Relaxed structures from a DFT study of Sb on Sn's site next to Zn on Sn's site in SnO2 (P42/mnm)

They can include metastable forms, forms that only their symmetry keeps from distorting, and reference structures, such as a clean host or a free molecule. Many lattices were held, and may come from another functional. Learned potentials proposed many of the starting structures, and made any amorphous part.

A supercell with the defect (80 O, 1 Sb, 38 Sn and 1 Zn atoms, charge -1), relaxed in r2SCAN:
120
Lattice="9.5191 -4.7596 -6.4013 -4.7596 -9.5191 6.4013 -9.5191 4.7596 -6.4013" pbc="T T T"
Sb 0 0 -12.759
O 0.919 -0.922 -11.314
O 1.454 -3.31 -9.616
O -1.46 -1.46 -9.609
Zn 0.001 -0.001 -9.57
O -3.303 1.462 -9.616
O -3.835 -5.702 -7.996
O -0.934 -3.859 -7.993
O 3.812 -3.82 -8.007
Sn -2.348 -2.347 -8.022
Sn 2.339 -2.347 -8.001
O -3.845 -0.921 -7.993
O 0.934 -0.94 -7.966
O -5.684 0.92 -8.012
Sn 0 0 -6.452
O -3.333 -8.101 -6.417
O -1.473 -6.244 -6.385
O 3.298 -6.211 -6.402
Sn -0.009 -4.772 -6.397
Sn -4.752 -4.747 -6.406
Sn 4.737 -4.739 -6.405
O -3.304 -3.294 -6.42
O 1.465 -3.338 -6.388
O 6.189 -3.285 -6.415
O -6.217 -1.453 -6.401
O -1.464 -1.458 -6.385
Sn -4.763 0.01 -6.398
O -8.052 1.426 -6.413
O -3.328 1.476 -6.387
O -5.678 -8.597 -4.913
O -0.917 -8.603 -4.822
O 3.836 -8.593 -4.798
Sn -7.114 -7.159 -4.809
Sn -2.402 -7.169 -4.77
Sn 2.38 -7.14 -4.799
Sn 7.162 -7.111 -4.77
O -3.831 -5.677 -4.814
O 0.923 -5.687 -4.797
O 5.677 -5.677 -4.822
O -5.676 -3.824 -4.8
O -0.931 -3.835 -4.802
O 3.823 -3.835 -4.787
Sn -7.139 -2.38 -4.801
Sn -2.388 -2.377 -4.809
Sn 2.369 -2.377 -4.803
O -8.603 -0.936 -4.8
O -3.845 -0.919 -4.791
O 0.92 -0.923 -4.796
O -5.697 0.933 -4.801
Sn -7.164 2.399 -4.809
O -1.457 -10.981 -3.215
Sn -0.019 -9.517 -3.203
Sn 4.769 -9.521 -3.198
O -3.299 -8.06 -3.207
O 1.451 -8.065 -3.202
O 6.202 -8.075 -3.195
O -6.213 -6.209 -3.214
O -1.442 -6.204 -3.195
O 3.308 -6.214 -3.202
Sn -9.504 -4.778 -3.199
Sn -4.757 -4.77 -3.203
Sn -0.01 -4.758 -3.198
Sn 4.778 -4.762 -3.203
O -8.058 -3.311 -3.2
O -3.305 -3.302 -3.204
O 1.434 -3.286 -3.19
O -10.973 -1.458 -3.204
O -6.221 -1.448 -3.2
O -1.457 -1.449 -3.194
Sn -9.522 0.01 -3.203
Sn -4.775 0.018 -3.199
Sn 0 0 -3.21
O -3.286 1.446 -3.19
Sn 2.375 -11.888 -1.593
O 0.925 -10.44 -1.61
O -5.693 -8.579 -1.565
O -0.915 -8.599 -1.592
O 3.829 -8.599 -1.605
Sn -7.099 -7.172 -1.6
Sn -2.411 -7.173 -1.621
Sn 2.38 -7.139 -1.602
O -8.571 -5.699 -1.606
O -3.826 -5.661 -1.592
O 0.931 -5.68 -1.604
O -10.437 -3.846 -1.599
O -5.67 -3.82 -1.602
O -0.924 -3.817 -1.595
Sn -11.888 -2.384 -1.603
Sn -7.139 -2.38 -1.601
Sn -2.39 -2.375 -1.603
Sn 2.385 -2.391 -1.593
O -8.608 -0.94 -1.601
O -3.842 -0.914 -1.598
O 0.902 -0.904 -1.543
O -1.431 -10.995 0.015
O 3.293 -10.945 -0.011
Sn 0.004 -9.529 0.003
O -3.296 -8.06 0.016
O 1.458 -8.066 0
O -10.948 -6.235 -0.013
O -6.225 -6.182 0.013
O -1.456 -6.225 -0.019
Sn -9.496 -4.781 -0.003
Sn -0.007 -4.772 -0.005
Sn -4.75 -4.748 0.004
O -8.057 -3.309 -0.001
O -3.286 -3.276 0.017
O -1.426 -1.419 -0.016
O 0.938 -10.452 1.6
O -5.679 -8.596 1.605
O -0.915 -8.6 1.61
Sn -7.128 -7.142 1.599
Sn -2.371 -7.142 1.592
O -8.583 -5.685 1.615
O -3.828 -5.685 1.6
O -0.928 -3.843 1.587
O -1.473 -10.966 3.211
O -3.303 -8.07 3.208
O -6.194 -6.234 3.211
O -5.661 -8.615 4.859
